Relaxed structures: Pnma ZrPtGe(100) on Fm-3m Cu(100)

2 cells of ZrPtGe(100) on 10 of Cu(100), with [010] along [01-2]; the film is strained by +3.9% and +0.3% in the plane and −1.7% along its normal. The learned potential PET-MAD placed the film on the substrate, for up to three pairs of terminations. DFT then relaxed up to 6 Å on each side of the interface, with the rest of the substrate held and the rest of the film rigid, and the same atoms of each slab alone.

The interface (70 Cu, 16 Ge, 16 Pt and 16 Zr atoms), relaxed in r2SCAN+rVV10:
118
Lattice="2.5239 7.5718 0 -7.5718 2.5239 0 0 0 38.4" pbc="T T F"
Cu -5.048 2.523 7.187
Cu -2.524 2.523 7.187
Cu 0 2.523 7.187
Cu -5.048 5.047 7.187
Cu -2.524 5.047 7.187
Cu 0 5.047 7.187
Cu -5.048 7.571 7.187
Cu -2.524 7.57 7.187
Cu 0 7.57 7.187
Cu 2.524 7.571 7.187
Cu -1.263 1.261 8.905
Cu -6.311 3.785 8.905
Cu -3.787 3.785 8.905
Cu -1.263 3.784 8.905
Cu 1.261 3.784 8.905
Cu -3.787 6.308 8.905
Cu -1.263 6.308 8.905
Cu 1.261 6.308 8.905
Cu -3.787 8.832 8.905
Cu -1.263 8.832 8.905
Cu 0.001 0.001 10.682
Cu -5.047 2.525 10.682
Cu -2.523 2.525 10.682
Cu 0.001 2.525 10.682
Cu -5.047 5.049 10.682
Cu -2.523 5.049 10.682
Cu 0.001 5.049 10.682
Cu -5.047 7.573 10.682
Cu -2.523 7.573 10.682
Cu 0.001 7.573 10.682
Cu -3.786 1.262 12.436
Cu -1.262 1.262 12.436
Cu -6.31 3.786 12.436
Cu -3.786 3.786 12.436
Cu -1.262 3.786 12.436
Cu 1.262 3.786 12.436
Cu -3.786 6.31 12.436
Cu -1.262 6.31 12.436
Cu 1.262 6.31 12.436
Cu -3.786 8.834 12.436
Cu -2.56 2.524 14.231
Cu 0.014 2.514 14.218
Cu -5.037 5.031 14.216
Cu -0.028 5.043 14.227
Cu -2.545 5.075 14.222
Cu -5.013 7.575 14.217
Cu -0.029 7.586 14.247
Cu -7.521 2.514 14.266
Cu -5.028 2.506 14.288
Cu -2.54 7.587 14.275
Cu -1.245 1.286 15.947
Cu -6.288 6.294 15.938
Cu 1.286 6.29 15.909
Cu -1.316 3.768 15.959
Cu -1.36 6.299 16.046
Cu -6.213 3.807 16.065
Cu -3.74 3.871 16.066
Cu -3.879 6.287 16.08
Cu -3.72 8.815 16.229
Cu -1.294 8.803 16.155
Cu -0.104 4.954 17.599
Cu -0.015 0.19 17.749
Cu -2.446 2.483 17.719
Cu 0.124 2.617 17.73
Cu 0.168 7.406 17.671
Cu -5.262 7.667 17.802
Cu -4.893 2.837 17.915
Cu -2.754 6.996 18.037
Cu -2.291 4.627 18.788
Cu -1.23 8.511 19.11
Zr -5.063 5.422 19.332
Zr -3.871 9.088 19.669
Zr -1.041 1.84 19.943
Zr 0.281 5.88 19.948
Pt -3.928 3.068 20.527
Pt -2.617 6.7 20.662
Ge -1.829 4.337 21.211
Ge -6.264 3.718 21.327
Ge -5.03 7.388 21.388
Ge -0.616 8.176 21.36
Pt 0.498 3.516 21.94
Pt 1.779 7.293 22.023
Zr -4.114 5.064 22.761
Zr -2.911 8.893 22.799
Zr -2.018 2.317 23.164
Zr -0.771 6.043 23.176
Pt -6.66 3.84 23.905
Pt -5.397 7.604 23.94
Ge 0.136 3.668 24.543
Ge 1.385 7.461 24.552
Ge -4.306 3.046 24.661
Ge -3.042 6.824 24.655
Pt -2.241 4.459 25.276
Pt -0.979 8.245 25.276
Zr -5.161 5.432 26.045
Zr -3.899 9.218 26.045
Zr -0.995 1.942 26.43
Zr 0.267 5.728 26.43
Pt -3.93 2.924 27.211
Pt -2.668 6.71 27.211
Ge -1.885 4.342 27.823
Ge -0.623 8.128 27.823
Ge -6.288 3.703 27.889
Ge -5.026 7.489 27.889
Pt 0.488 3.553 28.534
Pt 1.75 7.339 28.534
Zr -4.251 5.128 29.392
Zr -2.989 8.914 29.392
Zr -1.9 2.245 29.78
Zr -0.638 6.031 29.78
Pt -6.719 3.849 30.35
Pt -5.457 7.634 30.35
Ge 0.201 3.646 31.209
Ge 1.463 7.432 31.209
Ge -4.422 3.083 31.32
Pt -2.309 4.48 31.339
Ge -3.16 6.869 31.32
Pt -1.047 8.266 31.339

The strained slab of Pnma ZrPtGe(100) alone (16 Ge, 16 Pt and 16 Zr atoms), relaxed in r2SCAN+rVV10:
48
Lattice="2.5239 7.5718 0 -7.5718 2.5239 0 0 0 25.6" pbc="T T F"
Zr -4.787 5.305 6.987
Zr -3.528 9.092 6.986
Zr -1.05 1.953 7.348
Zr 0.214 5.744 7.348
Pt -3.913 2.91 7.911
Pt -2.651 6.696 7.911
Ge -1.912 4.347 8.268
Ge -0.652 8.133 8.27
Ge -6.295 3.705 8.621
Ge -5.034 7.491 8.62
Pt 0.501 3.542 9.229
Pt 1.763 7.329 9.232
Zr -4.142 5.091 10.044
Zr -2.882 8.877 10.044
Zr -2.055 2.292 10.38
Zr -0.793 6.076 10.38
Pt -6.648 3.823 11.189
Pt -5.386 7.608 11.189
Ge 0.13 3.667 11.775
Ge 1.391 7.453 11.776
Ge -4.294 3.037 11.911
Ge -3.032 6.823 11.911
Pt -2.233 4.453 12.51
Pt -0.971 8.239 12.51
Zr -5.153 5.427 13.28
Zr -3.891 9.212 13.28
Zr -0.986 1.937 13.665
Zr 0.276 5.723 13.665
Pt -3.922 2.918 14.446
Pt -2.66 6.704 14.446
Ge -6.28 3.697 15.124
Ge -1.876 4.337 15.058
Ge -5.018 7.483 15.124
Ge -0.614 8.123 15.058
Pt 0.496 3.547 15.768
Pt 1.758 7.333 15.768
Zr -4.242 5.123 16.627
Zr -2.98 8.909 16.627
Zr -1.892 2.239 17.015
Zr -0.63 6.025 17.015
Pt -6.711 3.843 17.585
Pt -5.449 7.629 17.585
Ge 0.209 3.641 18.444
Ge 1.471 7.426 18.444
Ge -4.414 3.077 18.554
Pt -2.3 4.474 18.574
Ge -3.152 6.863 18.554
Pt -1.038 8.26 18.574

The interface (70 Cu, 16 Ge, 16 Pt and 16 Zr atoms), relaxed in r2SCAN+rVV10:
118
Lattice="2.5239 7.5718 0 -7.5718 2.5239 0 0 0 38.4" pbc="T T F"
Cu -5.048 2.523 7.183
Cu -2.524 2.523 7.183
Cu 0 2.523 7.183
Cu -5.048 5.047 7.183
Cu -2.524 5.047 7.183
Cu 0 5.047 7.183
Cu -5.048 7.571 7.183
Cu -2.524 7.57 7.183
Cu 0 7.57 7.183
Cu 2.524 7.571 7.183
Cu -1.263 1.261 8.901
Cu -6.311 3.785 8.901
Cu -3.787 3.785 8.901
Cu -1.263 3.784 8.901
Cu 1.261 3.784 8.901
Cu -3.787 6.308 8.901
Cu -1.263 6.308 8.901
Cu 1.261 6.308 8.901
Cu -3.787 8.832 8.901
Cu -1.263 8.832 8.901
Cu 0.001 0.001 10.679
Cu -5.047 2.525 10.679
Cu -2.523 2.525 10.679
Cu 0.001 2.525 10.679
Cu -5.047 5.049 10.679
Cu -2.523 5.049 10.679
Cu 0.001 5.049 10.679
Cu -5.047 7.573 10.679
Cu -2.523 7.573 10.679
Cu 0.001 7.573 10.679
Cu -3.786 1.262 12.433
Cu -1.262 1.262 12.433
Cu -6.31 3.786 12.433
Cu -3.786 3.786 12.433
Cu -1.262 3.786 12.433
Cu 1.262 3.786 12.433
Cu -3.786 6.31 12.433
Cu -1.262 6.31 12.433
Cu 1.262 6.31 12.433
Cu -3.786 8.834 12.433
Cu -0.027 7.594 14.136
Cu -7.474 2.506 14.249
Cu 0.033 2.519 14.192
Cu -2.492 2.591 14.189
Cu -0.086 5.02 14.232
Cu -5.021 2.539 14.261
Cu -5.06 5.005 14.307
Cu -2.591 5.092 14.325
Cu -5.037 7.508 14.285
Cu -2.538 7.578 14.255
Cu 1.149 6.366 15.754
Cu -3.593 1.306 15.902
Cu -1.128 1.294 15.896
Cu 1.161 3.636 16.063
Cu -1.353 3.766 16.058
Cu -3.597 8.826 16.123
Cu -3.839 3.73 16.155
Cu -3.902 6.279 16.23
Cu -1.403 6.44 16.183
Cu -6.239 3.686 16.376
Cu -5.321 7.9 17.434
Cu 0.427 7.619 17.617
Cu -0.067 4.995 17.654
Cu -0.204 2.293 17.885
Cu -2.642 4.957 17.876
Cu -2.496 2.525 17.985
Cu -1.962 8.782 18.026
Cu -4.644 3.585 18.545
Cu -3.509 7.145 18.685
Cu -1.256 6.605 18.939
Zr -4.533 9.87 18.939
Zr -5.805 5.931 19.088
Pt -1.09 4.286 19.964
Pt 0.176 8.299 20.078
Ge -3.435 5.163 20.338
Ge 0.959 5.84 20.282
Ge -0.256 2.014 20.434
Ge -2.263 9.002 20.416
Pt -5.482 3.775 21.151
Pt -4.285 7.558 21.17
Zr -2.666 2.845 21.895
Zr -1.395 6.59 21.878
Zr 0.735 3.841 22.314
Zr 2.004 7.533 22.293
Pt -3.903 5.351 23.045
Pt -2.642 9.126 23.065
Ge -5.95 3.928 23.688
Ge -4.676 7.702 23.712
Ge -1.555 4.563 23.779
Ge -0.281 8.336 23.767
Pt -0.753 2.188 24.41
Pt 0.509 5.974 24.41
Zr -3.672 3.161 25.18
Zr -2.41 6.947 25.18
Zr -5.816 5.981 25.565
Zr -4.554 9.767 25.565
Pt -1.171 4.439 26.336
Pt 0.091 8.225 26.336
Ge -0.38 2.067 26.941
Ge 0.882 5.853 26.941
Ge -3.548 5.223 27.036
Ge -2.286 9.009 27.036
Pt -5.576 3.801 27.697
Pt -4.314 7.587 27.697
Zr -2.741 2.853 28.433
Zr -1.48 6.639 28.433
Zr 0.865 3.752 28.842
Zr 2.127 7.538 28.842
Pt -3.995 5.377 29.592
Pt -2.734 9.163 29.592
Pt -0.845 2.218 30.419
Pt 0.417 6.004 30.419
Ge -6.086 3.968 30.5
Ge -4.824 7.754 30.5
Ge -1.551 4.557 30.684
Ge -0.289 8.343 30.684
Zr -3.717 3.176 31.355
Zr -2.455 6.962 31.355

The strained slab of Pnma ZrPtGe(100) alone (16 Ge, 16 Pt and 16 Zr atoms), relaxed in r2SCAN+rVV10:
48
Lattice="2.5239 7.5718 0 -7.5718 2.5239 0 0 0 25.6" pbc="T T F"
Zr -5.816 5.994 6.797
Zr -4.554 9.781 6.797
Ge -0.415 2.09 7.466
Ge 0.849 5.876 7.467
Pt -1.099 4.422 7.745
Ge -3.447 5.203 7.743
Pt 0.163 8.207 7.745
Ge -2.185 8.989 7.743
Pt -5.538 3.797 8.534
Pt -4.276 7.583 8.534
Zr -2.793 2.883 9.333
Zr -1.532 6.669 9.333
Zr 0.765 3.8 9.714
Zr 2.027 7.586 9.714
Pt -3.958 5.375 10.474
Pt -2.696 9.161 10.474
Ge -5.958 3.939 11.131
Ge -4.696 7.724 11.131
Ge -1.555 4.573 11.21
Ge -0.293 8.358 11.21
Pt -0.763 2.205 11.841
Pt 0.499 5.991 11.841
Zr -3.682 3.178 12.611
Zr -2.42 6.964 12.611
Zr -5.826 5.998 12.996
Zr -4.564 9.784 12.996
Pt -1.181 4.456 13.767
Pt 0.081 8.242 13.767
Ge -0.39 2.084 14.372
Ge 0.872 5.87 14.372
Ge -3.558 5.24 14.467
Ge -2.296 9.026 14.467
Pt -5.586 3.818 15.128
Pt -4.324 7.604 15.128
Zr -2.752 2.871 15.864
Zr -1.49 6.656 15.864
Zr 0.855 3.77 16.273
Zr 2.117 7.555 16.273
Pt -4.006 5.394 17.023
Pt -2.744 9.18 17.023
Pt -0.855 2.235 17.851
Ge -6.096 3.985 17.931
Pt 0.407 6.021 17.851
Ge -4.834 7.771 17.931
Ge -1.561 4.574 18.115
Ge -0.299 8.36 18.115
Zr -3.727 3.193 18.786
Zr -2.465 6.979 18.786

The interface (70 Cu, 16 Ge, 16 Pt and 16 Zr atoms), relaxed in r2SCAN+rVV10:
118
Lattice="2.5239 7.5718 0 -7.5718 2.5239 0 0 0 38.4" pbc="T T F"
Cu -5.048 2.523 7.181
Cu -2.524 2.523 7.181
Cu 0 2.523 7.181
Cu -5.048 5.047 7.181
Cu -2.524 5.047 7.181
Cu 0 5.047 7.181
Cu -5.048 7.571 7.181
Cu -2.524 7.57 7.181
Cu 0 7.57 7.181
Cu 2.524 7.571 7.181
Cu -1.263 1.261 8.899
Cu -6.311 3.785 8.899
Cu -3.787 3.785 8.899
Cu -1.263 3.784 8.899
Cu 1.261 3.784 8.899
Cu -3.787 6.308 8.899
Cu -1.263 6.308 8.899
Cu 1.261 6.308 8.899
Cu -3.787 8.832 8.899
Cu -1.263 8.832 8.899
Cu 0.001 0.001 10.677
Cu -5.047 2.525 10.677
Cu -2.523 2.525 10.677
Cu 0.001 2.525 10.677
Cu -5.047 5.049 10.677
Cu -2.523 5.049 10.677
Cu 0.001 5.049 10.677
Cu -5.047 7.573 10.677
Cu -2.523 7.573 10.677
Cu 0.001 7.573 10.677
Cu -3.786 1.262 12.431
Cu -1.262 1.262 12.431
Cu -6.31 3.786 12.431
Cu -3.786 3.786 12.431
Cu -1.262 3.786 12.431
Cu 1.262 3.786 12.431
Cu -3.786 6.31 12.431
Cu -1.262 6.31 12.431
Cu 1.262 6.31 12.431
Cu -3.786 8.834 12.431
Cu -7.556 2.524 14.249
Cu -5.022 2.51 14.219
Cu -2.545 2.547 14.231
Cu -5.025 5.052 14.225
Cu -2.536 5.058 14.229
Cu -0.015 5.058 14.245
Cu -2.517 7.558 14.235
Cu -0.027 7.559 14.222
Cu -0.009 2.54 14.257
Cu -5.029 7.571 14.251
Cu -1.333 1.254 15.932
Cu -6.208 3.781 15.977
Cu 1.269 3.814 15.999
Cu 1.25 6.309 16.016
Cu -3.704 8.804 16.037
Cu -3.798 1.27 16.093
Cu -3.788 3.79 16.127
Cu -1.344 3.872 16.059
Cu -3.759 6.269 16.097
Cu -1.283 6.315 16.104
Cu -0.081 2.496 17.484
Cu -7.48 2.606 17.634
Cu -5.013 7.611 17.684
Cu 0.056 7.591 17.745
Cu -2.526 2.498 17.934
Cu -5.155 5.064 17.939
Cu -4.973 2.498 17.958
Cu -2.6 5.049 18.003
Cu 0.002 5.008 17.952
Cu -2.497 7.515 18.027
Pt 1.517 6.549 19.628
Pt 0.393 2.943 19.802
Ge -6.397 3.005 19.832
Ge -4.979 6.747 19.868
Ge -2.05 3.697 19.988
Ge -0.867 7.51 19.955
Pt -4.036 2.25 20.631
Pt -2.711 6.022 20.672
Zr -1.201 1.251 21.341
Zr 0.053 5.116 21.398
Zr -5.298 4.729 21.791
Zr -4.04 8.569 21.772
Pt -2.414 3.796 22.621
Pt -1.135 7.585 22.626
Ge -4.449 2.369 23.193
Ge -3.194 6.168 23.197
Ge -0.043 2.996 23.277
Ge 1.247 6.804 23.292
Pt -6.802 3.169 23.887
Pt -5.559 6.948 23.857
Zr -2.164 1.612 24.693
Zr -0.902 5.398 24.693
Zr -4.307 4.432 25.078
Zr -3.045 8.218 25.078
Pt 0.337 2.89 25.849
Pt 1.599 6.676 25.849
Ge -6.437 3.044 26.484
Ge -5.175 6.83 26.484
Ge -2.023 3.674 26.567
Ge -0.761 7.46 26.567
Pt -4.083 2.262 27.094
Pt -2.821 6.048 27.094
Zr -1.109 1.268 28.052
Zr 0.153 5.053 28.052
Zr -5.354 4.787 28.335
Zr -4.092 8.572 28.335
Pt -2.327 3.779 29.131
Pt -1.065 7.565 29.131
Ge -4.434 2.376 29.594
Ge -3.172 6.162 29.594
Ge 0.049 2.988 30.2
Ge 1.311 6.774 30.2
Pt -6.72 3.139 30.477
Pt -5.458 6.925 30.477
Zr -2.206 1.637 31.05
Zr -0.944 5.423 31.05
Zr -4.428 4.482 31.349
Zr -3.166 8.268 31.349

The strained slab of Pnma ZrPtGe(100) alone (16 Ge, 16 Pt and 16 Zr atoms), relaxed in r2SCAN+rVV10:
48
Lattice="2.5239 7.5718 0 -7.5718 2.5239 0 0 0 25.6" pbc="T T F"
Pt 0.3 2.912 6.906
Pt 1.561 6.692 6.907
Ge -6.344 3.021 6.99
Ge -5.079 6.805 6.99
Ge -2.149 3.726 7.259
Ge -0.887 7.512 7.259
Pt -4.043 2.254 7.963
Pt -2.782 6.04 7.963
Zr -1.156 1.292 8.577
Zr 0.103 5.078 8.578
Zr -5.344 4.788 8.961
Zr -4.08 8.58 8.96
Pt -2.392 3.807 9.879
Pt -1.13 7.593 9.879
Ge -4.472 2.397 10.436
Ge -3.21 6.183 10.435
Ge -0.041 3.023 10.521
Ge 1.22 6.809 10.521
Pt -6.821 3.18 11.149
Pt -5.559 6.966 11.147
Zr -2.186 1.633 11.93
Zr -0.924 5.418 11.93
Zr -4.33 4.452 12.315
Zr -3.068 8.239 12.315
Pt 0.315 2.91 13.086
Pt 1.577 6.696 13.086
Ge -6.46 3.065 13.721
Ge -5.198 6.85 13.721
Ge -2.046 3.695 13.804
Ge -0.784 7.481 13.804
Pt -4.106 2.282 14.331
Pt -2.844 6.068 14.331
Zr -1.132 1.288 15.289
Zr 0.13 5.074 15.289
Zr -5.377 4.807 15.573
Zr -4.115 8.593 15.573
Pt -2.35 3.799 16.368
Pt -1.088 7.585 16.368
Ge -4.457 2.397 16.832
Ge -3.195 6.182 16.832
Ge 0.026 3.008 17.437
Ge 1.288 6.794 17.437
Pt -6.743 3.159 17.714
Pt -5.481 6.945 17.714
Zr -2.229 1.658 18.287
Zr -0.967 5.444 18.287
Zr -4.451 4.502 18.587
Zr -3.189 8.288 18.587
